Cu2ZnI2Cl2 (Cmm2)

This crystal was built from Cu2ZnI4 (P-42m; itself a constructed crystal) by replacing 50% of the I by Cl in an ordered pattern.

Structure relaxed by r2SCAN in our DFT code. Relaxed separately: the hybrid HSE06 (VASP) and PBEsol (our DFT code).

Computing times, on virtual CPUs of a shared AMD EPYC server
Method | k-points | One run
r2SCAN (our DFT code) | 4×4×4 | 40 s on 1 CPU
PBEsol (our DFT code) | 4×4×4 | 26 s on 1 CPU
r2SCAN+SOC (our DFT code) | 4×4×4 | 96 s on 1 CPU
MS-B86bl (VASP) | 4×4×4 | not given
DD-r2SCANH+SOC (our DFT code) | 3×3×3 | 5.5 min on 4 CPUs
HSE06 (VASP) | 3×3×3 | not given
One run is the wall time to compute the 7-atom cell from scratch, at fixed geometry with those k-points, plus any analysis of its bands, orbitals and charges, which differs between methods. One run of DD-r2SCANH+SOC (our DFT code) leaves out the run for its permittivity. Semilocal runs correct the energies, forces and stresses of HSE06 (VASP) for a coarse k-mesh, and a single run's time leaves them out.

Spin-orbit coupling is left out of the properties listed below, though the crystal holds I. The formation energy's elemental references include the I2 molecule. The HSE06 k-mesh is coarse, which can put its gap about 0.05 eV off.

The crystal is orthorhombic (Cmm2). Its primitive cell in POSCAR format:
Cu2ZnI2Cl2
1.0
5.879 -0.1332 0
-0.1332 5.879 0
0 0 5.3518
Cu Zn Cl I
2 1 2 2
Direct
0 0.5 0.0186
0.5 0 0.0186
0.5 0.5 0.4826
0.7273 0.2727 0.2458
0.2727 0.7273 0.2458
0.2312 0.2312 0.7444
0.7688 0.7688 0.7444

Property | r2SCAN | HSE06 | PBEsol
Band gap (eV) | 1.93 | 3.01 | 1.48
Formation energy (eV/atom) | −0.713 | −0.744 | −0.603
Volume per atom (Å³) | 26.41 | 27.49 | 25.37
Mean static permittivity | 6.6 | n/a | 7.1
Bulk modulus (GPa) | n/a | n/a | 30
Harmonic-mean electron mass (m_e) | 0.284 | 0.286 | 0.246

In r2SCAN the gap is direct; the valence edge is mainly Cu d; the conduction edge is mainly Cu s and Zn s. MS-B86bl in the program VASP disagrees on the formation energy, giving −0.407 eV/atom.

At 0 K, r2SCAN finds no imaginary vibration at the zone centre. Its r2SCAN energy of mixing from Cu2ZnI4 and Cu2ZnCl4 in the P-42m structure is +15 meV/atom.